Relaxed crystal structures

Y2Pd6B (Fm-3m), relaxed in r2SCAN:
{"group": "Fm-3m", "cell": {"a": 8.352}, "sites": [["Y", "8c", 0.25, 0.25, 0.25], ["Pd", "24e", 0.2561, 0, 0], ["B", "4a", 0, 0, 0]]}

Y2Pd6B (R-3m), relaxed in r2SCAN:
{"group": "R-3m", "cell": {"a": 6.009, "c": 13.974}, "sites": [["Y", "6c", 0, 0, 0.2469], ["Pd", "18h", 0.1606, 0.8394, 0.5832], ["B", "3a", 0, 0, 0]]}

La2Pd6B (R-3m), relaxed in r2SCAN:
{"group": "R-3m", "cell": {"a": 6.216, "c": 14.095}, "sites": [["La", "6c", 0, 0, 0.245], ["Pd", "18h", 0.1594, 0.8406, 0.5843], ["B", "3a", 0, 0, 0]]}

CaPd2B (P6222), relaxed in r2SCAN:
{"group": "P6_222", "cell": {"a": 5.439, "c": 7.597}, "sites": [["Ca", "3c", 0.5, 0, 0], ["Pd", "6i", 0.1475, 0.295, 0], ["B", "3d", 0.5, 0, 0.5]]}

CaLaPd6B (F-43m), relaxed in r2SCAN:
{"group": "F-43m", "cell": {"a": 8.427}, "sites": [["La", "4c", 0.25, 0.25, 0.25], ["Ca", "4d", 0.75, 0.75, 0.75], ["Pd", "24f", 0.2556, 0, 0], ["B", "4a", 0, 0, 0]]}

Ca2Pd6B (Fm-3m), relaxed in PBEsol:
{"group": "Fm-3m", "cell": {"a": 8.233}, "sites": [["Ca", "8c", 0.25, 0.25, 0.25], ["Pd", "24e", 0.2561, 0, 0], ["B", "4a", 0, 0, 0]]}

LaPd4B (P6/mmm), relaxed in r2SCAN:
{"group": "P6/mmm", "cell": {"a": 5.479, "c": 7.64}, "sites": [["La", "1a", 0, 0, 0], ["La", "1b", 0, 0, 0.5], ["Pd", "2c", "1/3", "2/3", 0], ["Pd", "6i", 0.5, 0, 0.3035], ["B", "2d", "1/3", "2/3", 0.5]]}

SrPd4B (P6/mmm), relaxed in r2SCAN:
{"group": "P6/mmm", "cell": {"a": 5.539, "c": 7.517}, "sites": [["Sr", "1a", 0, 0, 0], ["Sr", "1b", 0, 0, 0.5], ["Pd", "2c", "1/3", "2/3", 0], ["Pd", "6i", 0.5, 0, 0.3054], ["B", "2d", "1/3", "2/3", 0.5]]}

SrYPd6B (F-43m), relaxed in r2SCAN:
{"group": "F-43m", "cell": {"a": 8.408}, "sites": [["Y", "4c", 0.25, 0.25, 0.25], ["Sr", "4d", 0.75, 0.75, 0.75], ["Pd", "24f", 0.2554, 0, 0], ["B", "4a", 0, 0, 0]]}

CaThPd6B (R3m), relaxed in r2SCAN:
{"group": "R3m", "cell": {"a": 6.081, "c": 14.05}, "sites": [["Ca", "3a", 0, 0, 0.247], ["Th", "3a", 0, 0, 0.7538], ["Pd", "9b", 0.1618, 0.8382, 0.5849], ["Pd", "9b", 0.8408, 0.1592, 0.418], ["B", "3a", 0, 0, 0.0046]]}

NaYPd6B (F-43m), relaxed in r2SCAN:
{"group": "F-43m", "cell": {"a": 8.234}, "sites": [["Y", "4c", 0.25, 0.25, 0.25], ["Na", "4d", 0.75, 0.75, 0.75], ["Pd", "24f", 0.2559, 0, 0], ["B", "4a", 0, 0, 0]]}

LaPd4B (Pnma), relaxed in r2SCAN:
{"group": "Pnma", "cell": {"a": 6.198, "b": 5.459, "c": 11.755}, "sites": [["La", "4c", 0.1946, 0.25, 0.1571], ["Pd", "4c", 0.1184, 0.25, 0.7353], ["Pd", "4c", 0.4426, 0.25, 0.5551], ["Pd", "8d", 0.1599, 0.5002, 0.4111], ["B", "4c", 0.1017, 0.25, 0.5518]]}

LiLaPd6B (F-43m), relaxed in r2SCAN:
{"group": "F-43m", "cell": {"a": 8.27}, "sites": [["La", "4c", 0.25, 0.25, 0.25], ["Li", "4d", 0.75, 0.75, 0.75], ["Pd", "24f", 0.2559, 0, 0], ["B", "4a", 0, 0, 0]]}

LiLaPd6B (F-43m), relaxed in PBEsol:
{"group": "F-43m", "cell": {"a": 8.193}, "sites": [["La", "4c", 0.25, 0.25, 0.25], ["Li", "4d", 0.75, 0.75, 0.75], ["Pd", "24f", 0.2563, 0, 0], ["B", "4a", 0, 0, 0]]}

LiLaPd6B (P4/nmm), relaxed in r2SCAN:
{"group": "P4/nmm", "origin": 2, "cell": {"a": 5.912, "c": 8.055}, "sites": [["La", "2a", 0.75, 0.25, 0], ["Li", "2b", 0.75, 0.25, 0.5], ["B", "2c", 0.25, 0.25, 0.2581], ["Pd", "2c", 0.25, 0.25, -0.0114], ["Pd", "2c", 0.25, 0.25, 0.5089], ["Pd", "8j", 0.504, 0.504, 0.2684]]}

LiLaPd6B (P42/mmc), relaxed in r2SCAN:
{"group": "P4_2/mmc", "cell": {"a": 5.87, "c": 8.192}, "sites": [["La", "2e", 0, 0, 0.25], ["Li", "2f", 0.5, 0.5, 0.25], ["B", "2c", 0, 0.5, 0], ["Pd", "4i", 0, 0.5, 0.2573], ["Pd", "8q", 0.2668, 0.2573, 0]]}
